Relaxed surfaces of NbMo4As4 (I4/m)

Miller indices refer to the conventional cell with roughly a = 9.7 Å, c = 3.3 Å. A slab's termination, or an adsorbate's site, needn't be the most stable one. Unless it was free, the lattice is the bulk crystal's, which may come from another functional.

A (110) slab (8 As, 8 Mo and 2 Nb atoms), relaxed in RPBE:
18
Lattice="3.3128 0 0 1.6564 6.9396 0 0 0 26.476" pbc="T T F"
As 1.656 5.404 7.315
Mo 1.656 0.448 7.717
As 3.313 2.382 8.124
Mo 3.313 4.645 9.249
Nb 1.656 6.913 9.74
Mo 1.656 2.268 10.29
As 1.656 4.56 11.328
As 3.313 1.571 12.114
Mo 3.313 6.405 12.068
Mo 3.313 0.534 14.408
As 3.313 5.369 14.362
As 1.656 2.38 15.148
Mo 1.656 4.671 16.186
Nb 1.656 0.027 16.736
Mo 3.313 2.295 17.227
As 3.313 4.558 18.352
Mo 1.656 6.491 18.759
As 1.656 1.535 19.162

A (110) slab with H added as an adsorbate (16 As, 1 H, 16 Mo and 4 Nb atoms), relaxed in RPBE with the first 18 atoms held:
37
Lattice="6.6257 0 0 1.6564 6.9396 0 0 0 26.476" pbc="T T F"
As 1.656 5.404 6.065
As 4.969 5.404 6.065
Mo 1.656 0.448 6.467
Mo 4.969 0.448 6.467
As 3.313 2.382 6.874
As 6.626 2.382 6.874
Mo 3.313 4.645 7.999
Mo 6.626 4.645 7.999
Nb 1.656 6.913 8.49
Nb 4.969 6.913 8.49
Mo 1.656 2.268 9.04
Mo 4.969 2.268 9.04
As 1.656 4.56 10.078
As 4.969 4.56 10.078
Mo 3.313 6.405 10.818
Mo 6.626 6.405 10.818
As 3.313 1.571 10.864
As 6.626 1.571 10.864
As 3.308 5.378 13.11
As 6.63 5.375 13.107
Mo 3.314 0.54 13.165
Mo 6.625 0.537 13.168
As 1.662 2.39 13.896
As 4.965 2.388 13.895
Mo 1.653 4.686 14.942
Mo 4.972 4.692 14.927
Nb 1.653 0.033 15.484
Nb 4.97 0.031 15.483
Mo 3.307 2.297 16.001
Mo 6.63 2.322 15.953
As 3.332 4.574 17.076
As 6.605 4.569 17.086
Mo 4.971 6.471 17.507
Mo 1.656 6.439 17.651
As 1.645 1.527 17.884
As 4.981 1.524 17.882
H 1.657 5.238 18.907

A (110) slab with H added as an adsorbate (16 As, 1 H, 16 Mo and 4 Nb atoms), relaxed in RPBE with the first 18 atoms held:
37
Lattice="6.6257 0 0 1.6564 6.9396 0 0 0 26.476" pbc="T T F"
As 1.656 5.404 6.065
As 4.969 5.404 6.065
Mo 1.656 0.448 6.467
Mo 4.969 0.448 6.467
As 3.313 2.382 6.874
As 6.626 2.382 6.874
Mo 3.313 4.645 7.999
Mo 6.626 4.645 7.999
Nb 1.656 6.913 8.49
Nb 4.969 6.913 8.49
Mo 1.656 2.268 9.04
Mo 4.969 2.268 9.04
As 1.656 4.56 10.078
As 4.969 4.56 10.078
Mo 3.313 6.405 10.818
Mo 6.626 6.405 10.818
As 3.313 1.571 10.864
As 6.626 1.571 10.864
As 3.308 5.392 13.115
As 6.624 5.376 13.098
Mo 3.325 0.547 13.179
Mo 6.609 0.551 13.183
As 1.651 2.393 13.908
As 4.969 2.401 13.881
Mo 1.646 4.692 14.932
Mo 4.972 4.689 14.928
Nb 1.647 0.048 15.512
Nb 4.968 0.019 15.462
Mo 3.319 2.257 15.968
Mo 6.614 2.304 15.984
As 3.313 4.523 17.007
As 6.617 4.611 17.115
Mo 1.741 6.481 17.598
Mo 4.879 6.486 17.603
As 4.97 1.454 17.889
As 1.654 1.724 17.901
H 3.312 6.375 18.714

A (110) slab with S added as an adsorbate (16 As, 16 Mo, 4 Nb and 1 S atoms), relaxed in RPBE with the first 18 atoms held:
37
Lattice="6.6257 0 0 1.6564 6.9396 0 0 0 26.476" pbc="T T F"
As 1.656 5.404 6.065
As 4.969 5.404 6.065
Mo 1.656 0.448 6.467
Mo 4.969 0.448 6.467
As 3.313 2.382 6.874
As 6.626 2.382 6.874
Mo 3.313 4.645 7.999
Mo 6.626 4.645 7.999
Nb 1.656 6.913 8.49
Nb 4.969 6.913 8.49
Mo 1.656 2.268 9.04
Mo 4.969 2.268 9.04
As 1.656 4.56 10.078
As 4.969 4.56 10.078
Mo 3.313 6.405 10.818
Mo 6.626 6.405 10.818
As 3.313 1.571 10.864
As 6.626 1.571 10.864
As 3.31 5.394 13.107
As 6.629 5.396 13.107
Mo 3.312 0.558 13.193
Mo 6.627 0.558 13.174
As 1.646 2.414 13.889
As 4.98 2.405 13.879
Mo 4.97 4.703 14.911
Mo 1.654 4.709 14.963
Nb 1.669 0.045 15.474
Nb 4.953 0.052 15.476
Mo 3.306 2.316 15.947
Mo 6.633 2.282 15.988
As 3.331 4.585 17.062
As 6.612 4.588 17.059
Mo 4.971 6.492 17.521
As 1.668 1.56 17.871
As 4.958 1.558 17.874
Mo 1.655 6.41 17.896
S 1.652 5.939 19.999

A (110) slab with S added as an adsorbate (16 As, 16 Mo, 4 Nb and 1 S atoms), relaxed in RPBE with the first 18 atoms held:
37
Lattice="6.6257 0 0 1.6564 6.9396 0 0 0 26.476" pbc="T T F"
As 1.656 5.404 6.065
As 4.969 5.404 6.065
Mo 1.656 0.448 6.467
Mo 4.969 0.448 6.467
As 3.313 2.382 6.874
As 6.626 2.382 6.874
Mo 3.313 4.645 7.999
Mo 6.626 4.645 7.999
Nb 1.656 6.913 8.49
Nb 4.969 6.913 8.49
Mo 1.656 2.268 9.04
Mo 4.969 2.268 9.04
As 1.656 4.56 10.078
As 4.969 4.56 10.078
Mo 3.313 6.405 10.818
Mo 6.626 6.405 10.818
As 3.313 1.571 10.864
As 6.626 1.571 10.864
As 3.31 5.401 13.117
As 6.627 5.381 13.078
Mo 3.328 0.551 13.192
Mo 6.61 0.553 13.195
As 1.653 2.393 13.907
As 4.97 2.41 13.865
Mo 1.63 4.701 14.915
Mo 4.995 4.698 14.909
Nb 4.97 0.013 15.45
Nb 1.65 0.056 15.528
Mo 3.337 2.248 15.966
Mo 6.602 2.294 15.965
As 3.318 4.541 16.941
As 6.621 4.632 17.097
Mo 1.773 6.451 17.723
Mo 4.851 6.46 17.729
As 4.975 1.434 17.865
As 1.646 1.714 17.881
S 3.314 5.913 19.497

A (110) slab (16 As, 16 Mo and 4 Nb atoms), relaxed in RPBE with the first 18 atoms held:
36
Lattice="6.6257 0 0 1.6564 6.9396 0 0 0 26.476" pbc="T T F"
As 1.656 5.404 6.065
As 4.969 5.404 6.065
Mo 1.656 0.448 6.467
Mo 4.969 0.448 6.467
As 3.313 2.382 6.874
As 6.626 2.382 6.874
Mo 3.313 4.645 7.999
Mo 6.626 4.645 7.999
Nb 1.656 6.913 8.49
Nb 4.969 6.913 8.49
Mo 1.656 2.268 9.04
Mo 4.969 2.268 9.04
As 1.656 4.56 10.078
As 4.969 4.56 10.078
Mo 3.313 6.405 10.818
Mo 6.626 6.405 10.818
As 3.313 1.571 10.864
As 6.626 1.571 10.864
As 3.311 5.366 13.111
As 6.624 5.366 13.111
Mo 3.313 0.532 13.157
Mo 6.625 0.532 13.157
As 1.656 2.375 13.896
As 4.968 2.375 13.896
Mo 1.655 4.665 14.934
Mo 4.968 4.665 14.934
Nb 1.655 0.021 15.485
Nb 4.968 0.022 15.485
Mo 3.313 2.289 15.976
Mo 6.625 2.29 15.975
As 3.312 4.552 17.102
As 6.624 4.551 17.102
Mo 1.655 6.484 17.506
Mo 4.969 6.484 17.506
As 1.656 1.529 17.911
As 4.969 1.53 17.912
